Relaxed surfaces of In3Se2S2 (C2/m)

Miller indices refer to the conventional cell with roughly a = 13.0 Å, b = 3.9 Å, c = 6.8 Å, beta = 98.2°. A slab's termination, or an adsorbate's site, needn't be the most stable one. Unless it was free, the lattice is the bulk crystal's, which may come from another functional.

A (100) slab (12 In, 8 S and 8 Se atoms), relaxed in r2SCAN:
28
Lattice="6.7612 0 0 0 7.7786 0 0 0 27.1242" pbc="T T F"
In 0.076 0 6.999
Se 4.396 0 8.914
S 1.036 1.895 8.93
Se 4.36 3.889 8.871
S 1.036 5.884 8.93
In 5.615 1.981 10.192
In 5.615 5.798 10.192
In 2.062 0 10.444
In 2.134 3.889 10.38
S 6.606 0 11.932
S 6.642 3.889 11.858
Se 3.084 1.951 12.05
Se 3.084 5.827 12.05
In 0.931 1.915 13.562
In 0.931 5.863 13.562
Se 5.538 1.951 15.075
Se 5.538 5.827 15.075
S 2.017 0 15.193
S 1.98 3.889 15.266
In 6.561 0 16.68
In 6.489 3.889 16.744
In 3.008 1.981 16.932
In 3.008 5.798 16.932
Se 4.226 0 18.21
S 0.825 1.895 18.194
S 0.825 5.884 18.194
Se 4.263 3.889 18.253
In 1.786 0 20.125

A (201) slab (24 In, 16 S and 16 Se atoms), relaxed in r2SCAN:
56
Lattice="7.7786 0 0 -1.9447 10.0013 0 0 0 31.6251" pbc="T T F"
In 5.831 9.956 7.055
S 1.902 2.004 7.929
S 5.878 2.008 7.923
In 0 3.686 8.615
In 3.889 3.678 8.585
Se 1.951 5.518 8.812
Se 5.826 5.522 8.818
Se 1.948 9.246 9.957
Se 5.832 9.265 9.951
In 1.967 1.029 10.353
In 5.814 1.037 10.353
S 3.894 2.965 11.044
S -0.006 2.982 11.076
In 1.94 4.87 11.458
In 5.838 4.87 11.46
S -0.013 6.645 12.183
S 3.903 6.64 12.188
In 5.833 8.609 12.641
In 1.946 8.661 12.581
Se 1.932 0.406 13.16
Se 5.846 0.405 13.163
Se 1.948 4.041 14.193
Se 5.831 4.037 14.195
In 0 5.836 14.702
In 3.89 5.838 14.706
S 1.944 7.788 15.118
S 5.835 7.773 15.165
In 0.002 9.603 15.812
In 3.888 9.602 15.813
S -0.001 1.431 16.46
S 3.89 1.415 16.507
In 1.944 3.366 16.919
In 5.834 3.368 16.924
Se 0.003 5.167 17.431
Se 3.886 5.163 17.432
Se -0.012 8.799 18.462
Se 3.902 8.797 18.465
In 3.888 0.543 19.044
In 0.001 0.595 18.984
S 1.931 2.564 19.438
S 5.847 2.559 19.442
In -0.004 4.334 20.165
In 3.894 4.334 20.167
S 5.84 6.222 20.55
S 1.94 6.239 20.581
In 0.02 8.166 21.272
In 3.867 8.175 21.272
Se 5.836 9.94 21.674
Se 1.941 9.959 21.669
Se 0.008 3.681 22.808
Se 3.883 3.685 22.813
In 1.945 5.526 23.041
In 5.834 5.518 23.01
S -0.044 7.196 23.702
S 3.932 7.199 23.696
In 5.836 9.249 24.57

A (40-1) slab (24 In, 16 S and 16 Se atoms), relaxed in r2SCAN with the first 22 atoms held:
56
Lattice="7.7786 0 0 1.9447 14.1212 0 0 0 26.5821" pbc="T T F"
In 3.889 0.449 11.074
In 7.779 0.449 11.074
S 1.945 11.926 11.34
S 5.834 11.926 11.34
S 1.945 6.161 12.181
S 5.834 6.161 12.181
In 1.945 3.517 12.448
In 5.834 3.517 12.448
Se 1.945 0.736 12.928
Se 5.834 0.736 12.928
In 3.889 12.058 13.291
In 7.779 12.058 13.291
Se 3.889 9.259 13.654
Se 7.779 9.259 13.654
In 3.889 6.478 14.135
In 7.779 6.478 14.135
S 3.889 3.834 14.401
S 7.779 3.834 14.401
S 1.945 12.189 15.242
S 5.834 12.189 15.242
In 1.945 9.546 15.508
In 5.834 9.546 15.508
In 7.779 0.318 7.157
Se 1.945 11.024 7.561
Se 5.834 11.01 7.572
S 1.942 6.179 8.376
S 5.836 6.186 8.377
In 1.945 8.647 8.662
In 5.834 8.654 8.654
S 1.905 0.13 9.217
S 5.874 0.131 9.217
In 3.896 11.698 9.383
In 7.772 11.7 9.382
In 3.89 6.02 10.141
In 7.778 6.027 10.143
Se 3.889 8.89 10.346
Se 7.779 8.891 10.347
Se 3.889 3.273 10.577
Se 7.778 3.286 10.571
Se 1.945 6.708 16.011
Se 5.834 6.722 16.005
Se 1.944 1.104 16.235
Se 5.834 1.105 16.236
In 1.946 3.967 16.439
In 5.833 3.974 16.441
In 3.896 12.416 17.2
In 7.772 12.417 17.199
S 3.849 9.863 17.365
S 7.818 9.865 17.365
In 3.889 1.341 17.928
In 7.779 1.347 17.921
S 3.887 3.809 18.205
S 7.781 3.816 18.206
Se 1.944 13.092 19.021
Se 5.834 13.106 19.01
In 1.944 9.677 19.426
